Relaxed point defects in Ir2As3Sb3 (R-3)

Each is one defect in a periodic cell, named by the atoms that it adds and removes. Nearby atoms may have rearranged, and its site needn't be the most stable one. Unless it was free, the lattice is the bulk crystal's, which may come from another functional.

One Sb vacancy (As24Ir16Sb23, charge +3), relaxed in r2SCAN+rVV10:
63
Lattice="0 7.2649 10.2716 6.2916 -3.6325 10.2716 6.2916 3.6325 -10.2716" pbc="T T T"
Ir 6.258 3.674 -6.583
Sb 5.004 1.866 -5.1
Sb 8.445 3.447 -5.099
Sb 5.376 5.623 -5.097
As 8.459 1.262 -3.552
As 3.166 2.952 -3.538
As 7.261 6.658 -3.547
As 5.354 0.618 -1.563
As 9.392 4.293 -1.602
As 4.14 5.979 -1.604
Ir 9.447 1.845 -1.463
Ir 3.18 1.785 -1.371
Ir 6.266 7.245 -1.368
Sb 4.153 3.81 -0.069
Sb 7.265 1.657 -0.005
Sb 7.564 5.408 -0.04
Sb 3.093 0.716 1
Sb 5.383 7.875 0.991
Ir 6.311 3.646 1.434
As 7.255 8.992 2.496
As 10.444 0.028 2.587
As 1.277 1.844 2.559
As 5.094 1.799 2.585
As 5.299 5.615 2.58
As 8.133 3.634 2.902
As 11.577 4.189 3.518
Ir 6.264 -0.022 3.765
Ir 9.391 5.409 3.774
Ir 3.14 5.475 3.76
Sb 8.464 1.322 4.116
Sb 3.251 2.91 4.136
Sb 7.175 6.747 4.101
Sb 4.111 5.946 6.147
Sb 5.385 0.584 6.152
Sb 9.392 4.363 6.186
Ir 3.13 1.837 6.5
Ir 9.424 1.784 6.493
Ir 6.324 7.3 6.507
As 5.342 -1.705 7.699
As 7.252 1.682 7.673
As 4.138 3.754 7.669
As 7.458 5.432 7.674
As 11.412 5.454 7.737
As 2.153 7.131 7.734
Ir 6.28 3.62 8.895
Sb 2.188 4.946 9.241
Sb 9.483 6.542 9.203
Sb 7.218 -0.598 9.261
Sb 5.037 1.816 10.342
Sb 8.463 3.447 10.301
Sb 5.389 5.607 10.309
Ir 3.147 5.413 11.631
Ir 9.438 5.525 11.624
Ir 6.406 0.041 11.656
As 8.465 1.262 11.854
As 3.179 2.952 11.871
As 7.252 6.668 11.859
As 9.391 4.307 13.804
As 4.134 5.975 13.812
Sb 7.175 1.628 15.347
Sb 4.146 3.806 15.348
Sb 7.546 5.401 15.359
Ir 6.303 3.619 16.774

One Sb vacancy (As24Ir16Sb23, charge -1, atomic moments summing to 1.3 μB), loosely relaxed in r2SCAN+rVV10:
63
Lattice="0 7.2649 10.2716 6.2916 -3.6325 10.2716 6.2916 3.6325 -10.2716" pbc="T T T"
Ir 6.284 3.64 -6.55
Sb 5.017 1.881 -5.132
Sb 8.447 3.436 -5.101
Sb 5.363 5.586 -5.121
As 7.247 6.645 -3.551
As 8.449 1.278 -3.537
As 3.186 2.949 -3.534
As 5.375 0.63 -1.552
As 9.401 4.276 -1.588
As 4.137 5.976 -1.6
Ir 3.174 1.777 -1.36
Ir 9.456 1.832 -1.43
Ir 6.271 7.245 -1.352
Sb 4.142 3.809 -0.067
Sb 7.313 1.674 0.036
Sb 7.567 5.395 -0.018
Sb 3.095 0.715 1.016
Sb 5.374 7.88 1.011
Ir 6.273 3.647 1.409
As 10.468 0.368 2.255
As 1.204 1.809 2.527
As 7.247 8.985 2.51
As 5.091 1.808 2.602
As 5.3 5.605 2.593
As 8.106 3.603 2.963
As 11.561 4.171 3.495
Ir 6.269 -0.027 3.775
Ir 9.425 5.431 3.801
Ir 3.139 5.486 3.771
Sb 8.529 1.289 4.055
Sb 3.21 2.904 4.127
Sb 7.185 6.73 4.116
Sb 4.112 5.949 6.149
Sb 5.382 0.588 6.152
Sb 9.384 4.354 6.181
Ir 3.123 1.832 6.503
Ir 9.431 1.778 6.494
Ir 6.312 7.291 6.504
As 5.34 -1.712 7.722
As 7.253 1.692 7.669
As 4.13 3.751 7.668
As 7.471 5.435 7.683
As 11.401 5.452 7.744
As 2.164 7.122 7.74
Ir 6.273 3.614 8.9
Sb 7.205 -0.603 9.259
Sb 2.193 4.935 9.252
Sb 9.501 6.551 9.253
Sb 5.024 1.798 10.331
Sb 8.462 3.437 10.304
Sb 5.395 5.609 10.319
Ir 6.381 0.019 11.641
Ir 3.142 5.408 11.635
Ir 9.423 5.485 11.62
As 8.446 1.264 11.859
As 3.188 2.935 11.886
As 7.277 6.661 11.87
As 9.411 4.335 13.789
As 4.145 5.972 13.816
Sb 7.162 1.62 15.336
Sb 4.133 3.82 15.368
Sb 7.566 5.403 15.368
Ir 6.306 3.614 16.78

One Sb vacancy (As24Ir16Sb23, charge -2, atomic moments summing to 0.7 μB), relaxed in r2SCAN+rVV10:
63
Lattice="0 7.2649 10.2716 6.2916 -3.6325 10.2716 6.2916 3.6325 -10.2716" pbc="T T T"
Ir 6.287 3.636 -6.539
Sb 5.014 1.874 -5.134
Sb 8.452 3.438 -5.103
Sb 5.36 5.586 -5.123
As 8.437 1.277 -3.55
As 7.246 6.645 -3.554
As 3.184 2.948 -3.534
As 5.386 0.632 -1.555
As 9.406 4.273 -1.582
As 4.135 5.978 -1.6
Ir 3.177 1.78 -1.359
Ir 9.44 1.832 -1.442
Ir 6.269 7.243 -1.356
Sb 4.135 3.818 -0.06
Sb 7.332 1.683 0.047
Sb 7.567 5.394 -0.017
Sb 3.09 0.718 1.017
Sb 5.376 7.882 1.012
Ir 6.265 3.65 1.402
As 10.484 0.36 2.253
As 1.174 1.802 2.51
As 7.247 8.988 2.511
As 5.088 1.813 2.6
As 5.303 5.603 2.592
As 8.123 3.596 2.951
As 11.556 4.166 3.482
Ir 6.271 -0.022 3.778
Ir 9.442 5.44 3.802
Ir 3.147 5.487 3.775
Sb 8.534 1.293 4.048
Sb 3.195 2.901 4.119
Sb 7.192 6.727 4.111
Sb 5.38 0.582 6.158
Sb 9.387 4.355 6.176
Sb 4.107 5.942 6.155
Ir 3.125 1.835 6.503
Ir 9.428 1.777 6.493
Ir 6.303 7.277 6.494
As 5.329 -1.717 7.735
As 7.253 1.682 7.68
As 4.132 3.747 7.675
As 7.476 5.436 7.685
As 11.399 5.455 7.747
As 2.167 7.123 7.742
Ir 6.277 3.612 8.9
Sb 7.195 -0.621 9.274
Sb 2.191 4.935 9.253
Sb 9.511 6.565 9.263
Sb 5.024 1.791 10.331
Sb 8.467 3.439 10.31
Sb 5.4 5.613 10.318
Ir 6.376 0.027 11.643
Ir 3.145 5.411 11.633
Ir 9.426 5.485 11.623
As 8.445 1.276 11.861
As 3.191 2.935 11.887
As 7.283 6.661 11.875
As 9.408 4.332 13.787
As 4.147 5.977 13.814
Sb 7.161 1.624 15.329
Sb 4.129 3.829 15.368
Sb 7.561 5.401 15.368
Ir 6.304 3.615 16.784

One Sb vacancy (As24Ir16Sb23, charge -4, atomic moments summing to 0.7 μB), relaxed in r2SCAN+rVV10:
63
Lattice="0 7.2649 10.2716 6.2916 -3.6325 10.2716 6.2916 3.6325 -10.2716" pbc="T T T"
Ir 6.285 3.639 -6.524
Sb 5.021 1.851 -5.118
Sb 8.451 3.458 -5.095
Sb 5.378 5.611 -5.088
As 8.444 1.29 -3.552
As 3.205 2.961 -3.52
As 7.244 6.672 -3.543
As 5.329 0.596 -1.607
As 9.402 4.326 -1.594
As 4.185 5.713 -1.469
Ir 3.172 1.749 -1.414
Ir 9.44 1.852 -1.37
Ir 6.253 7.269 -1.372
Sb 7.157 1.745 -0.076
Sb 7.467 5.35 -0.075
Sb 3.129 0.802 0.991
Sb 10.403 2.304 1.015
Sb 5.353 7.841 0.99
Ir 6.373 3.632 1.47
As 2.22 4.809 1.547
As 10.413 0.122 2.519
As 1.191 1.814 2.517
As 5.253 5.507 2.505
As 7.245 8.966 2.513
As 5.113 1.892 2.578
As 8.477 3.518 2.612
As 4.129 -1.245 3.537
Ir 6.252 0.014 3.769
Ir 9.478 5.442 3.8
Ir 3.137 5.495 3.798
Sb 8.486 1.33 4.11
Sb 3.197 2.925 4.102
Sb 7.17 6.645 4.064
Sb 5.392 0.61 6.168
Sb 9.402 4.347 6.176
Sb 4.107 5.94 6.159
Ir 9.435 1.792 6.49
Ir 3.124 1.853 6.491
Ir 6.328 7.272 6.476
As 7.286 1.723 7.676
As 4.141 3.768 7.672
As 7.484 5.431 7.67
As 11.378 5.453 7.743
As 2.156 7.14 7.743
As 5.375 -1.664 7.785
Ir 6.294 3.636 8.899
Sb 7.325 -0.526 9.307
Sb 2.177 4.95 9.258
Sb 9.474 6.538 9.255
Sb 5.035 1.878 10.344
Sb 8.507 3.343 10.317
Sb 5.382 5.62 10.313
Ir 6.282 0.013 11.648
Ir 3.136 5.458 11.634
Ir 9.406 5.469 11.623
As 7.252 6.703 11.847
As 3.153 2.967 11.868
As 5.322 0.605 13.819
As 9.373 4.304 13.786
Sb 7.195 1.668 15.372
Sb 4.121 3.855 15.363
Sb 7.55 5.432 15.371
Ir 6.282 3.644 16.79

One As vacancy (As23Ir16Sb24, charge -1), relaxed in r2SCAN+rVV10:
63
Lattice="0 7.2649 10.2716 6.2916 -3.6325 10.2716 6.2916 3.6325 -10.2716" pbc="T T T"
Ir 6.367 3.658 -6.534
Sb 5.018 1.898 -5.157
Sb 8.462 3.436 -5.101
As 7.219 6.663 -3.564
As 8.44 1.276 -3.543
As 3.174 2.963 -3.546
As 5.339 0.626 -1.595
As 9.415 4.291 -1.579
As 4.143 5.998 -1.593
Ir 3.172 1.803 -1.366
Ir 9.462 1.836 -1.36
Ir 6.263 7.264 -1.362
Sb 7.236 1.667 -0.03
Sb 4.135 3.841 -0.046
Sb 7.564 5.409 -0.034
Sb 3.11 0.734 1.01
Sb 5.356 7.879 1.015
Sb 10.519 2.002 1.152
Ir 6.299 3.63 1.37
As 7.266 -0.555 1.624
As 1.231 1.833 2.527
As 7.271 8.966 2.533
As 5.106 1.844 2.608
As 8.483 3.43 2.605
As 5.33 5.576 2.591
Ir 6.206 -0.001 3.802
Ir 9.459 5.413 3.769
Ir 3.157 5.503 3.774
Sb 8.492 1.244 4.082
Sb 3.213 2.928 4.121
Sb 7.206 6.677 4.109
Sb 11.621 1.977 5.112
Sb 9.351 4.346 6.14
Sb 5.359 0.601 6.17
Sb 4.098 5.963 6.153
Ir 3.098 1.844 6.495
Ir 9.418 1.793 6.514
Ir 6.296 7.301 6.474
As 7.456 5.451 7.649
As 5.329 -1.698 7.74
As 7.243 1.707 7.667
As 4.115 3.761 7.668
As 11.373 5.457 7.722
As 2.151 7.147 7.739
Ir 6.272 3.643 8.89
Sb 7.199 -0.589 9.246
Sb 2.175 4.96 9.247
Sb 9.467 6.527 9.239
Sb 5.02 1.831 10.308
Sb 8.46 3.439 10.286
Sb 5.401 5.635 10.316
Ir 6.333 0.027 11.615
Ir 3.14 5.419 11.619
Ir 9.352 5.435 11.597
As 8.447 1.31 11.863
As 3.191 2.945 11.871
As 5.321 0.604 13.778
As 9.38 4.35 13.788
As 4.128 5.97 13.795
Sb 7.19 1.661 15.35
Sb 4.106 3.818 15.358
Sb 7.534 5.421 15.366
Ir 6.285 3.634 16.783

One As vacancy (As23Ir16Sb24, charge -2, atomic moments summing to 0.7 μB), relaxed in r2SCAN+rVV10:
63
Lattice="0 7.2649 10.2716 6.2916 -3.6325 10.2716 6.2916 3.6325 -10.2716" pbc="T T T"
Ir 6.293 3.623 -6.522
Sb 5.018 1.843 -5.115
Sb 8.455 3.431 -5.091
Sb 5.373 5.595 -5.08
As 8.437 1.276 -3.533
As 3.165 2.928 -3.548
As 7.257 6.659 -3.528
As 5.328 0.604 -1.593
As 9.41 4.311 -1.595
Ir 3.182 1.791 -1.364
Ir 9.449 1.838 -1.356
Ir 6.357 7.292 -1.351
Sb 4.218 4.061 -0.299
Sb 7.189 1.659 -0.045
Sb 7.547 5.401 -0.044
Sb 3.115 0.758 1.006
Sb 10.409 2.308 1.028
Sb 5.325 7.809 0.965
Ir 6.294 3.611 1.39
As 10.428 0.123 2.535
As 1.197 1.804 2.528
As 7.231 8.947 2.505
As 5.092 1.835 2.585
As 8.446 3.502 2.629
As 5.321 5.54 2.579
Ir 6.253 -0.005 3.801
Ir 9.46 5.412 3.812
Ir 3.159 5.474 3.758
Sb 8.483 1.304 4.117
Sb 3.2 2.908 4.104
Sb 7.199 6.664 4.103
Sb 4.098 5.939 6.14
Sb 5.388 0.588 6.193
Sb 9.39 4.317 6.21
Ir 9.381 1.738 6.466
Ir 3.119 1.833 6.486
Ir 6.315 7.27 6.488
As 4.127 3.761 7.646
As 7.268 1.703 7.726
As 7.467 5.431 7.672
As 2.171 7.137 7.734
As 5.342 -1.715 7.763
As 11.402 5.418 7.767
Ir 6.244 3.65 8.896
Sb 7.242 -0.594 9.272
Sb 2.209 4.968 9.26
Sb 9.484 6.523 9.259
Sb 8.516 3.41 10.193
Sb 5.035 1.873 10.334
Sb 5.375 5.61 10.32
Ir 6.319 0.007 11.629
Ir 3.145 5.432 11.649
Ir 9.398 5.487 11.641
As 8.468 1.306 11.796
As 3.181 2.95 11.898
As 7.241 6.664 11.872
As 5.325 0.586 13.825
As 9.377 4.3 13.784
As 4.134 5.984 13.826
Sb 7.208 1.642 15.369
Sb 4.113 3.817 15.388
Sb 7.537 5.389 15.37
Ir 6.282 3.61 16.794

One interstitial Ir atom (As24Ir17Sb24, charge +1), relaxed in r2SCAN+rVV10:
65
Lattice="0 7.2649 10.2716 6.2916 -3.6325 10.2716 6.2916 3.6325 -10.2716" pbc="T T T"
Ir 6.31 3.619 -6.543
Sb 5.047 1.844 -5.128
Sb 8.488 3.425 -5.13
Sb 5.427 5.484 -4.997
As 3.217 2.971 -3.548
As 7.239 6.594 -3.478
As 5.348 0.611 -1.629
As 9.358 4.324 -1.641
As 4.133 6.006 -1.59
Ir 3.208 1.817 -1.37
Ir 9.409 1.861 -1.411
Ir 6.257 7.272 -1.346
Sb 7.182 1.684 -0.071
Sb 4.138 3.848 -0.066
Sb 7.535 5.414 -0.043
Sb 10.375 2.258 0.939
Sb 3.12 0.733 0.996
Sb 5.363 7.879 1.026
Ir 6.274 3.652 1.378
As 10.426 0.131 2.522
As 1.182 1.781 2.464
As 7.277 8.966 2.497
As 5.094 1.85 2.602
As 8.455 3.502 2.552
As 5.292 5.576 2.601
As 11.376 3.81 3.418
Ir 9.573 5.435 3.725
Ir 6.272 0.016 3.769
Ir 3.069 5.517 3.761
Sb 8.483 1.344 4.108
Sb 3.151 2.925 4.073
Sb 7.255 6.661 4.083
Sb 1.005 5.325 5.378
Sb 5.37 0.635 6.132
Sb 9.452 4.39 6.141
Sb 4.104 5.968 6.141
Ir 6.336 7.266 6.448
Ir 9.447 1.808 6.486
Ir 3.104 1.862 6.463
As 8.46 8.534 6.675
As 7.263 1.731 7.626
As 4.125 3.773 7.635
As 7.496 5.438 7.624
As 5.291 -1.633 7.72
As 11.404 5.508 7.789
As 2.197 7.176 7.794
Ir 6.292 3.651 8.847
Sb 7.237 -0.576 9.176
Sb 9.457 6.56 9.237
Sb 2.191 4.958 9.25
Sb 5.02 1.862 10.248
Sb 8.44 3.471 10.287
Sb 5.399 5.627 10.283
Ir 6.288 -0.066 11.486
Ir 3.162 5.422 11.613
Ir 9.401 5.495 11.621
As 8.32 1.343 11.847
As 3.199 2.96 11.818
As 7.25 6.697 11.849
Ir 6.356 2.058 13.398
As 9.377 4.353 13.801
As 4.173 5.991 13.787
Sb 4.252 3.826 15.317
Sb 7.564 5.448 15.397
Ir 6.332 3.702 16.905

One interstitial Ir atom (As24Ir17Sb24, charge -3), relaxed in r2SCAN+rVV10:
65
Lattice="0 7.2649 10.2716 6.2916 -3.6325 10.2716 6.2916 3.6325 -10.2716" pbc="T T T"
Ir 6.316 3.663 -6.5
Sb 8.44 3.451 -5.062
Sb 5.383 5.598 -5.068
As 3.259 2.962 -3.558
As 8.449 1.303 -3.536
As 7.241 6.645 -3.514
As 5.338 0.614 -1.597
As 4.153 6.003 -1.611
Ir 3.163 1.802 -1.378
Ir 9.447 1.859 -1.365
Ir 6.262 7.29 -1.335
Sb 4.26 3.809 -0.193
Sb 7.212 1.687 -0.055
Sb 7.578 5.423 -0.064
Sb 3.103 0.757 1.011
Sb 10.399 2.322 1.024
Sb 5.338 7.89 1.049
Ir 6.312 3.662 1.374
As 7.241 -0.548 1.582
As 2.313 4.68 1.55
As 9.415 6.62 1.621
As 1.209 1.789 2.547
As 7.242 9.001 2.533
As 10.418 0.115 2.563
As 5.102 1.862 2.591
As 8.447 3.526 2.617
As 5.313 5.601 2.605
As 4.135 -1.254 3.548
Ir 6.253 0.03 3.782
Ir 3.177 5.441 3.786
Ir 9.429 5.444 3.789
Sb 8.471 1.336 4.122
Sb 3.209 2.892 4.131
Sb 7.185 6.708 4.123
Sb 4.982 9.073 5.083
Sb 4.11 6.012 6.125
Sb 5.361 0.616 6.163
Sb 9.383 4.368 6.155
Ir 3.114 1.846 6.505
Ir 9.412 1.801 6.498
Ir 6.35 7.301 6.516
As 4.119 3.791 7.646
As 5.318 -1.673 7.743
As 7.24 1.733 7.664
As 7.491 5.452 7.656
As 11.388 5.473 7.741
As 2.152 7.161 7.741
As 3.177 0.729 8.723
Ir 6.286 3.681 8.841
Sb 7.205 -0.566 9.231
Sb 9.5 6.557 9.246
Sb 2.183 4.981 9.255
Sb 5.384 5.621 10.324
Sb 8.373 3.418 10.382
Sb 5.212 2.088 10.598
Ir 6.34 -0.059 11.617
Ir 3.128 5.454 11.637
Ir 9.388 5.515 11.596
Ir 6.925 2.553 12.634
As 8.635 4.084 13.447
As 5.337 0.705 13.791
Sb 7.177 1.695 15.366
Sb 4.138 3.847 15.351
Sb 7.543 5.442 15.392
Ir 6.279 3.657 16.815

One interstitial Ir atom (As24Ir17Sb24, charge +2, atomic moments summing to 0.8 μB), loosely relaxed in r2SCAN+rVV10:
65
Lattice="0 7.2649 10.2716 6.2916 -3.6325 10.2716 6.2916 3.6325 -10.2716" pbc="T T T"
Ir 6.31 3.618 -6.542
Sb 5.047 1.846 -5.126
Sb 8.491 3.426 -5.136
Sb 5.411 5.472 -5.003
As 8.447 1.284 -3.579
As 3.206 2.965 -3.548
As 7.242 6.56 -3.468
As 5.342 0.613 -1.628
As 9.362 4.315 -1.643
As 4.125 6.002 -1.591
Ir 3.193 1.815 -1.371
Ir 9.424 1.854 -1.407
Ir 6.253 7.266 -1.352
Sb 7.187 1.677 -0.07
Sb 4.139 3.841 -0.072
Sb 7.534 5.414 -0.046
Sb 10.384 2.263 0.945
Sb 3.109 0.739 0.998
Sb 5.363 7.885 1.017
Ir 6.277 3.652 1.374
As 10.429 0.128 2.516
As 1.186 1.797 2.488
As 8.455 3.5 2.55
As 7.274 8.974 2.487
As 5.095 1.847 2.591
As 5.301 5.578 2.592
As 11.375 3.837 3.441
Ir 9.576 5.438 3.714
Ir 6.269 0.018 3.764
Ir 3.082 5.515 3.759
Sb 8.481 1.34 4.104
Sb 3.171 2.918 4.077
Sb 7.253 6.669 4.079
Sb 1.067 5.272 5.418
Sb 5.375 0.624 6.134
Sb 9.439 4.385 6.137
Sb 4.12 5.967 6.142
Ir 6.344 7.272 6.45
Ir 9.44 1.802 6.487
Ir 3.111 1.851 6.465
As 7.261 1.724 7.634
As 4.123 3.77 7.634
As 7.491 5.439 7.624
As 5.306 -1.655 7.715
As 11.398 5.497 7.764
As 2.188 7.174 7.776
Ir 6.287 3.65 8.843
Sb 7.225 -0.573 9.206
Sb 2.184 4.961 9.245
Sb 9.464 6.552 9.23
Sb 5 1.863 10.23
Sb 8.433 3.478 10.285
Sb 5.395 5.628 10.279
Ir 6.285 -0.006 11.556
Ir 3.156 5.429 11.607
Ir 9.401 5.494 11.617
As 8.351 1.348 11.847
As 3.189 2.968 11.807
As 7.248 6.692 11.846
Ir 6.364 2.104 13.466
As 9.391 4.352 13.797
As 4.17 5.999 13.777
Sb 4.206 3.849 15.321
Sb 7.569 5.448 15.375
Ir 6.325 3.686 16.846

One interstitial Ir atom (As24Ir17Sb24, charge -2, atomic moments summing to 0.6 μB), relaxed in r2SCAN+rVV10:
65
Lattice="0 7.2649 10.2716 6.2916 -3.6325 10.2716 6.2916 3.6325 -10.2716" pbc="T T T"
Ir 6.299 3.656 -6.508
Sb 8.451 3.449 -5.073
Sb 5.376 5.623 -5.086
Sb 5.091 1.933 -5.011
As 8.454 1.295 -3.541
As 3.183 2.973 -3.544
As 7.24 6.641 -3.519
As 5.333 0.595 -1.586
As 4.151 6.002 -1.618
Ir 3.162 1.796 -1.376
Ir 9.444 1.863 -1.366
Ir 6.258 7.283 -1.343
Sb 4.261 3.805 -0.198
Sb 7.209 1.683 -0.056
Sb 7.573 5.419 -0.07
Sb 3.099 0.751 1.013
Sb 10.402 2.329 1.02
Sb 5.339 7.886 1.036
Ir 6.308 3.658 1.37
As 7.241 -0.55 1.579
As 2.327 4.663 1.552
As 9.414 6.617 1.614
As 7.237 8.991 2.528
As 10.41 0.124 2.553
As 1.21 1.793 2.555
As 5.099 1.858 2.588
As 8.446 3.526 2.609
As 5.313 5.597 2.597
Ir 6.25 0.03 3.778
Ir 3.182 5.438 3.789
Ir 9.428 5.445 3.782
Sb 8.463 1.343 4.116
Sb 3.21 2.89 4.135
Sb 7.186 6.698 4.116
Sb 9.384 4.373 6.149
Sb 4.098 5.996 6.133
Sb 5.363 0.614 6.163
Ir 3.115 1.844 6.507
Ir 9.41 1.806 6.493
Ir 6.337 7.286 6.51
As 5.317 -1.676 7.743
As 7.237 1.734 7.664
As 4.117 3.783 7.653
As 7.493 5.451 7.66
As 11.386 5.471 7.738
As 2.144 7.156 7.746
As 3.173 0.727 8.72
Ir 6.282 3.682 8.837
Sb 7.201 -0.568 9.237
Sb 9.499 6.562 9.241
Sb 2.177 4.974 9.254
Sb 5.381 5.613 10.329
Sb 8.377 3.42 10.375
Sb 5.216 2.087 10.595
Ir 6.34 -0.051 11.625
Ir 3.123 5.449 11.635
Ir 9.395 5.519 11.591
Ir 6.958 2.557 12.62
As 8.677 4.089 13.453
As 5.339 0.725 13.785
As 4.136 6.005 13.812
Sb 4.139 3.842 15.345
Sb 7.181 1.689 15.37
Sb 7.519 5.423 15.366
Ir 6.277 3.654 16.814

One interstitial Sb atom (As24Ir16Sb25, charge +3), relaxed in r2SCAN+rVV10:
65
Lattice="0 7.2649 10.2716 6.2916 -3.6325 10.2716 6.2916 3.6325 -10.2716" pbc="T T T"
Ir 6.401 3.598 -6.533
Sb 5.431 5.599 -5.158
Sb 5.095 1.823 -5.136
Sb 8.527 3.391 -5.109
As 3.229 2.925 -3.596
As 4.165 5.949 -1.69
As 9.432 4.284 -1.634
Ir 3.227 1.756 -1.407
Ir 9.499 1.801 -1.423
Ir 6.308 7.217 -1.408
Sb 7.251 1.626 -0.101
Sb 4.197 3.796 -0.112
Sb 7.602 5.38 -0.071
Sb 10.436 2.4 0.913
Sb 3.129 0.682 0.966
Sb 5.422 7.785 0.98
Ir 6.361 3.592 1.341
As 2.229 4.868 1.549
Sb 10.604 0.06 2.342
As 1.259 1.783 2.501
As 5.123 1.812 2.517
As 7.329 8.917 2.497
As 8.497 3.45 2.594
As 5.388 5.52 2.567
As 3.154 7.89 3.482
Ir 3.216 5.434 3.73
Ir 9.525 5.388 3.727
Ir 6.392 0.091 3.796
As 8.673 1.192 3.953
Sb 3.245 2.873 4.082
Sb 7.268 6.637 4.068
Sb 0.975 5.254 5.04
Sb 6.839 2.607 5.241
Sb 9.506 4.394 6.124
Sb 4.167 5.905 6.108
Sb 5.301 0.363 6.221
Ir 9.38 1.778 6.345
Ir 6.374 7.236 6.442
Ir 3.162 1.802 6.465
As 1.007 3.002 6.688
As 8.504 8.486 6.673
As 4.159 3.734 7.639
As 7.524 5.4 7.609
As 11.483 5.443 7.73
As 2.233 7.09 7.686
As 5.386 -1.894 7.803
As 7.307 1.62 7.757
As 5.389 7.832 8.625
Ir 6.332 3.603 8.846
Sb 2.221 4.925 9.226
Sb 9.508 6.48 9.195
Sb 7.266 -0.746 9.277
Sb 5.073 1.847 10.275
Sb 8.492 3.365 10.257
Sb 5.436 5.585 10.274
Ir 6.39 -0.004 11.574
Ir 3.208 5.394 11.597
Ir 9.426 5.374 11.559
As 3.234 2.929 11.837
As 7.309 6.649 11.832
As 5.395 0.586 13.753
As 4.234 5.998 13.775
Sb 4.203 3.806 15.294
Sb 7.633 5.393 15.332
Ir 6.354 3.594 16.745

One interstitial Sb atom (As24Ir16Sb25, charge +5), loosely relaxed in r2SCAN+rVV10:
65
Lattice="0 7.2649 10.2716 6.2916 -3.6325 10.2716 6.2916 3.6325 -10.2716" pbc="T T T"
Ir 6.3 3.628 -6.562
Sb 5.062 1.893 -5.073
Sb 8.426 3.471 -5.064
Sb 5.352 5.622 -5.141
As 7.244 6.672 -3.558
As 3.236 2.991 -3.499
As 5.313 0.633 -1.63
As 4.191 5.976 -1.6
Ir 9.464 1.878 -1.431
Ir 6.273 7.268 -1.366
Ir 3.174 1.8 -1.35
Sb 7.143 1.982 -0.354
Sb 4.08 3.848 -0.021
Sb 7.589 5.46 -0.036
Sb 10.595 2.199 0.841
Sb 3.046 0.728 1.004
Sb 5.399 7.793 1.016
Ir 6.28 3.684 1.375
Sb 7.967 0.306 1.795
As 10.902 -0.07 2.093
As 5.049 1.808 2.533
As 1.229 1.85 2.565
As 5.317 5.572 2.633
As 7.278 8.921 2.551
As 8.212 3.658 2.793
As 4.059 -1.24 3.56
As 3.181 7.929 3.604
Ir 6.252 -0.042 3.795
Ir 9.451 5.443 3.778
Ir 3.159 5.481 3.775
Sb 3.229 2.917 4.123
Sb 7.204 6.687 4.136
Sb 8.05 1.702 4.469
Sb 5.339 0.569 6.205
Sb 9.457 4.413 6.196
Sb 4.111 5.947 6.158
Ir 9.44 1.81 6.541
Ir 3.119 1.856 6.488
Ir 6.321 7.282 6.498
As 8.472 8.535 6.672
As 7.449 5.415 7.62
As 5.357 -1.721 7.729
As 7.25 1.692 7.714
As 4.122 3.767 7.658
As 2.174 7.145 7.743
As 11.434 5.494 7.77
As 3.143 0.725 8.665
Ir 6.287 3.641 8.866
Sb 2.183 4.967 9.242
Sb 9.411 6.519 9.181
Sb 7.22 -0.593 9.251
Sb 8.489 3.386 10.243
Sb 5.041 1.891 10.33
Sb 5.351 5.607 10.28
Ir 6.318 0.018 11.629
Ir 3.12 5.44 11.631
Ir 9.404 5.416 11.652
As 8.425 1.305 11.886
As 3.198 2.982 11.883
As 6.841 5.189 12.43
As 5.325 0.616 13.81
Sb 4.159 3.845 15.342
Sb 7.201 1.659 15.367
Sb 7.623 5.421 15.46
Ir 6.31 3.638 16.797

One interstitial Sb atom (As24Ir16Sb25, charge +2, atomic moments summing to 0.6 μB), relaxed in r2SCAN+rVV10:
65
Lattice="0 7.2649 10.2716 6.2916 -3.6325 10.2716 6.2916 3.6325 -10.2716" pbc="T T T"
Ir 6.403 3.591 -6.521
Sb 5.422 5.592 -5.154
Sb 5.092 1.82 -5.13
Sb 8.535 3.391 -5.103
As 3.225 2.93 -3.592
As 4.156 5.946 -1.695
As 9.434 4.274 -1.638
Ir 3.24 1.748 -1.408
Ir 9.49 1.793 -1.424
Ir 6.306 7.208 -1.407
Sb 7.255 1.626 -0.099
Sb 4.197 3.794 -0.115
Sb 7.607 5.371 -0.072
Sb 10.445 2.388 0.906
Sb 3.125 0.677 0.964
Sb 5.421 7.786 0.979
Ir 6.36 3.591 1.341
As 2.229 4.861 1.549
Sb 10.593 0.063 2.354
As 1.256 1.773 2.504
As 5.12 1.811 2.518
As 7.328 8.918 2.499
As 8.504 3.437 2.602
As 5.389 5.521 2.564
As 3.151 7.89 3.486
Ir 3.217 5.431 3.731
Ir 9.533 5.39 3.726
Ir 6.39 0.094 3.792
As 8.654 1.215 3.96
Sb 3.242 2.866 4.085
Sb 7.273 6.635 4.066
Sb 6.834 2.743 5.161
Sb 9.509 4.393 6.124
Sb 4.164 5.9 6.114
Sb 5.347 0.426 6.233
Ir 9.365 1.783 6.344
Ir 6.375 7.225 6.441
Ir 3.157 1.8 6.472
As 1.004 2.994 6.688
As 8.504 8.483 6.675
As 4.16 3.725 7.643
As 7.525 5.391 7.614
As 7.259 1.597 7.724
As 11.488 5.443 7.734
As 2.232 7.088 7.693
As 5.398 -1.866 7.791
As 5.396 7.83 8.625
Ir 6.329 3.595 8.852
Sb 2.221 4.918 9.23
Sb 9.515 6.481 9.197
Sb 7.268 -0.744 9.274
Sb 5.077 1.83 10.275
Sb 8.491 3.356 10.252
Sb 5.439 5.582 10.275
Ir 6.394 -0.012 11.585
Ir 3.21 5.391 11.601
Ir 9.423 5.367 11.557
As 3.236 2.921 11.835
As 7.31 6.651 11.833
As 5.397 0.578 13.757
As 4.238 6.002 13.78
Sb 7.264 1.619 15.312
Sb 4.206 3.808 15.3
Sb 7.628 5.399 15.338
Ir 6.361 3.587 16.744
